Relaxed point defects in Zn3BeS4 (R3m)

Each is one defect in a periodic cell, named by the atoms that it adds and removes. Nearby atoms may have rearranged, and its site needn't be the most stable one. Unless it was free, the lattice is the bulk crystal's, which may come from another functional.

One interstitial Li atom (Be7LiS28Zn21, charge -1), loosely relaxed in r2SCAN:
57
Lattice="-9.3054 3.2235 0 -1.8611 9.6705 0 0 -4.298 -12.1981" pbc="T T T"
Zn -1.84 -1.085 -12.188
Zn -9.302 -1.042 -12.158
Zn -7.435 2.17 -12.174
Zn -3.717 2.159 -12.161
Zn -9.325 5.357 -12.129
Zn -5.596 5.387 -12.14
S -7.406 0.018 -11.428
S -3.711 -0.009 -11.436
S -7.467 6.476 -11.399
S -1.871 -3.222 -11.347
S -9.299 3.209 -11.344
S -5.572 3.233 -11.345
S -1.863 3.258 -11.347
Be -7.457 7.428 -9.551
Be -4.439 -0.45 -9.53
Be -6.606 -0.354 -9.549
Be -9.306 3.097 -9.221
Be -5.542 3.179 -9.239
Be -1.889 3.273 -9.246
Be -3.76 6.485 -9.233
S -0.226 -2.107 -8.618
S -5.455 1.134 -8.596
S -1.654 1.24 -8.63
S -7.404 3.922 -8.563
S -3.733 4.32 -8.641
S -5.589 7.449 -8.599
S -9.407 7.654 -8.577
Li -8.938 5.488 -8.061
Zn -0.058 -2.137 -6.377
Zn -1.851 1.083 -6.363
Zn -5.566 1.073 -6.301
Zn -7.348 4.152 -6.277
Zn -3.713 4.292 -6.336
Zn -5.568 7.533 -6.311
Zn -9.32 7.61 -6.234
S -3.692 2.151 -5.469
S -9.233 5.378 -5.497
S -5.567 5.374 -5.472
S -1.875 -1.035 -5.432
S -7.467 2.043 -5.417
S -1.894 5.394 -5.432
S -7.416 8.605 -5.43
Zn -3.694 2.142 -3.166
Zn -9.264 5.38 -3.153
Zn -5.565 5.386 -3.167
Zn -7.46 2.115 -3.121
Zn -1.871 5.38 -3.124
Zn -7.441 8.615 -3.116
Zn -3.727 8.617 -3.129
S -5.573 3.222 -2.417
S -9.298 3.238 -2.298
S -1.833 3.216 -2.329
S -7.414 6.462 -2.308
S -3.721 6.465 -2.292
S -9.313 9.653 -2.26
S -5.582 9.684 -2.277
Zn -5.571 3.231 -0.106

One interstitial Li atom (Be16LiS64Zn48, charge +1), relaxed in r2SCAN:
129
Lattice="-14.8887 0 0 -7.4443 -12.894 0 -7.4443 4.298 12.1981" pbc="T T T"
Zn -18.605 -6.457 0.011
Zn -7.452 -6.456 0.01
Zn -16.743 -3.234 0.013
Zn -9.312 -3.234 0.011
Zn -5.583 -3.229 0.036
Zn -7.444 0.001 0.012
Zn -3.723 0.003 0.012
S -20.472 -11.825 0.828
S -16.75 -11.824 0.828
S -13.028 -11.821 0.833
S -9.305 -11.822 0.828
S -18.61 -8.603 0.828
S -14.888 -8.6 0.828
S -11.167 -8.6 0.829
S -7.445 -8.601 0.829
S -16.747 -5.379 0.832
S -13.028 -5.378 0.829
S -9.309 -5.379 0.833
S -5.584 -5.378 0.826
S -14.886 -2.153 0.827
S -11.168 -2.153 0.828
S -7.445 -2.154 0.826
S -3.722 -2.153 0.826
Be -20.471 -11.816 2.911
Be -16.738 -11.818 2.913
Be -13.027 -11.816 2.923
Be -9.316 -11.817 2.913
Be -18.606 -8.583 2.913
Be -14.885 -8.591 2.917
Be -11.169 -8.591 2.918
Be -7.448 -8.583 2.914
Be -16.748 -5.37 2.923
Be -13.027 -5.373 2.918
Be -9.306 -5.37 2.923
Be -5.583 -5.36 2.921
Be -14.894 -2.155 2.913
Be -11.159 -2.156 2.913
Be -7.436 -2.151 2.921
Be -3.729 -2.151 2.921
S -22.335 -10.741 3.528
S -18.608 -10.741 3.527
S -14.888 -10.741 3.54
S -11.165 -10.741 3.54
S -20.471 -7.517 3.538
S -16.749 -7.52 3.54
S -13.027 -7.519 3.541
S -9.305 -7.519 3.542
S -18.609 -4.296 3.544
S -14.887 -4.295 3.541
S -11.167 -4.295 3.542
S -7.445 -4.296 3.544
S -16.75 -1.072 3.537
S -13.027 -1.074 3.527
S -9.303 -1.073 3.538
S -5.582 -1.071 3.544
Zn -22.398 -10.706 5.822
Zn -18.542 -10.709 5.822
Zn -20.469 -7.464 5.847
Zn -13.025 -1.154 5.821
Zn -16.801 -1.106 5.846
Zn -9.251 -1.105 5.847
Zn -14.873 -10.748 5.861
Zn -11.182 -10.748 5.861
Zn -16.743 -7.51 5.861
Zn -13.028 -7.524 5.865
Zn -9.311 -7.509 5.863
Zn -18.615 -4.296 5.869
Zn -14.897 -4.313 5.861
Zn -11.157 -4.313 5.864
Zn -7.439 -4.297 5.868
Zn -5.582 -1.082 5.868
S -24.214 -9.659 6.72
S -20.47 -9.66 6.721
S -16.728 -9.658 6.72
S -13.028 -9.667 6.717
S -22.332 -6.447 6.716
S -18.607 -6.446 6.717
S -14.886 -6.449 6.717
S -11.169 -6.449 6.718
S -20.472 -3.223 6.718
S -16.748 -3.225 6.718
S -13.027 -3.247 6.72
S -9.306 -3.224 6.717
S -18.61 0.002 6.717
S -14.897 -0.004 6.719
S -11.156 -0.004 6.721
S -7.441 0.002 6.717
Li -13.029 1.071 7.523
Zn -24.206 -9.664 9.036
Zn -16.736 -9.665 9.036
Zn -13.028 -9.672 9.032
Zn -22.333 -6.428 9.033
Zn -18.61 -6.427 9.035
Zn -14.888 -6.45 9.032
Zn -11.166 -6.45 9.034
Zn -20.471 -3.225 9.033
Zn -16.768 -3.238 9.035
Zn -13.026 -3.242 9.037
Zn -9.287 -3.238 9.034
Zn -18.631 -0.012 9.034
Zn -7.424 -0.013 9.034
Zn -20.47 -9.576 9.103
Zn -14.974 -0.051 9.101
Zn -11.081 -0.049 9.103
S -26.058 -8.595 9.877
S -22.355 -8.576 9.888
S -18.586 -8.576 9.888
S -14.884 -8.594 9.877
S -24.197 -5.375 9.879
S -20.472 -5.369 9.878
S -16.746 -5.375 9.879
S -13.027 -5.379 9.878
S -22.33 -2.152 9.877
S -18.613 -2.151 9.878
S -14.893 -2.18 9.887
S -11.161 -2.18 9.888
S -20.472 1.078 9.879
S -16.78 1.085 9.887
S -13.028 1.074 9.857
S -9.275 1.085 9.889
Zn -24.189 -5.376 12.195
Zn -20.472 -5.374 12.195
Zn -16.754 -5.375 12.195
Zn -13.029 -5.377 12.193
Zn -22.329 -2.156 12.194
Zn -18.615 -2.156 12.195
Zn -20.471 1.063 12.194
Zn -18.61 4.292 12.192
Zn -7.446 4.292 12.192

One interstitial Li atom (Be16LiS64Zn48, atomic moments summing to 0.4 μB), relaxed in r2SCAN:
129
Lattice="-14.8887 0 0 -7.4443 -12.894 0 -7.4443 4.298 12.1981" pbc="T T T"
Zn -9.309 -9.646 0.037
Zn -7.449 -6.416 0.005
Zn -11.172 -0.004 0.042
Zn -14.893 0.012 0.063
S -16.75 -11.812 0.83
S -13.044 -11.816 0.829
S -18.578 -8.574 0.809
S -14.888 -8.599 0.831
S -11.186 -8.592 0.839
S -7.412 -8.577 0.788
S -16.753 -5.37 0.827
S -13.034 -5.384 0.835
S -9.319 -5.368 0.825
S -5.576 -5.352 0.817
S -14.887 -2.173 0.837
S -11.165 -2.165 0.831
S -7.452 -2.149 0.815
S -3.728 -2.137 0.827
S -20.47 -11.788 0.851
S -9.331 -11.806 0.851
Be -20.445 -10.882 2.695
Be -21.622 -8.884 2.697
Be -16.733 -11.812 2.914
Be -13.055 -11.805 2.925
Be -9.49 -11.794 2.917
Be -14.887 -8.586 2.925
Be -18.528 -8.524 2.912
Be -11.194 -8.494 2.944
Be -16.756 -5.387 2.916
Be -13.026 -5.418 2.926
Be -9.385 -5.423 2.934
Be -5.577 -5.318 2.911
Be -14.716 -2.403 2.886
Be -11.158 -2.244 2.928
Be -7.464 -2.163 2.912
Be -3.773 -2.14 2.917
S -16.714 -7.492 3.547
S -20.335 -7.445 3.548
S -9.466 -7.439 3.542
S -18.604 -4.266 3.541
S -11.179 -4.333 3.549
S -7.451 -4.294 3.529
S -9.318 -1.077 3.531
S -5.611 -1.066 3.54
S -22.417 -10.664 3.598
S -14.899 -10.737 3.551
S -11.234 -10.713 3.558
S -18.53 -10.616 3.552
S -13.076 -7.523 3.56
S -14.91 -4.393 3.564
S -13.012 -1.385 3.595
S -16.805 -1.03 3.563
Li -14.721 0.018 4.144
Zn -9.35 -7.5 5.803
Zn -7.453 -4.305 5.847
Zn -18.615 -10.73 5.872
Zn -14.898 -10.74 5.879
Zn -11.191 -10.731 5.881
Zn -20.472 -7.492 5.871
Zn -16.759 -7.523 5.874
Zn -13.043 -7.518 5.887
Zn -18.622 -4.29 5.868
Zn -14.901 -4.322 5.901
Zn -11.167 -4.333 5.873
Zn -12.959 -1.202 5.909
Zn -16.818 -1.078 5.907
Zn -9.309 -1.086 5.852
Zn -5.606 -1.076 5.869
Zn -22.359 -10.652 5.955
S -16.757 -9.665 6.733
S -13.049 -9.663 6.742
S -24.237 -9.636 6.738
S -20.462 -9.641 6.725
S -22.357 -6.456 6.688
S -14.909 -6.462 6.749
S -11.189 -6.459 6.744
S -18.607 -6.432 6.725
S -20.486 -3.221 6.713
S -16.754 -3.22 6.725
S -9.315 -3.228 6.706
S -18.645 0.018 6.734
S -14.868 -0.001 6.653
S -11.173 0.006 6.695
S -7.464 0.003 6.715
S -13.033 -3.296 6.775
Zn -20.473 -9.65 9.045
Zn -11.165 -6.46 9.042
Zn -22.339 -6.449 9.003
Zn -18.608 -6.428 9.043
Zn -20.482 -3.223 9.033
Zn -9.313 -3.229 9.022
Zn -18.626 0.002 9.049
Zn -14.887 0.004 9.022
Zn -11.168 0.005 9.016
Zn -7.456 -0.002 9.034
Zn -24.218 -9.654 9.052
Zn -16.747 -9.659 9.05
Zn -13.042 -9.658 9.059
Zn -14.899 -6.452 9.066
Zn -16.754 -3.223 9.05
Zn -13.031 -3.234 9.077
S -26.071 -8.594 9.917
S -22.343 -8.589 9.871
S -18.613 -8.58 9.88
S -14.898 -8.593 9.932
S -24.193 -5.375 9.864
S -20.485 -5.373 9.868
S -16.751 -5.363 9.907
S -13.021 -5.383 9.86
S -22.345 -2.148 9.874
S -18.62 -2.147 9.874
S -14.892 -2.132 9.872
S -11.167 -2.136 9.865
S -20.486 1.078 9.877
S -16.748 1.077 9.853
S -13.03 1.086 9.851
S -9.316 1.081 9.874
Zn -22.342 -8.597 12.187
Zn -18.63 -8.585 12.191
Zn -24.182 -5.369 12.175
Zn -20.475 -5.37 12.186
Zn -12.998 -5.358 12.157
Zn -22.339 -2.156 12.192
Zn -18.611 -2.156 12.191
Zn -11.165 -2.139 12.177
Zn -20.463 1.058 12.186
Zn -16.754 1.063 12.177
Zn -13.034 1.087 12.174
Zn -9.316 1.07 12.191
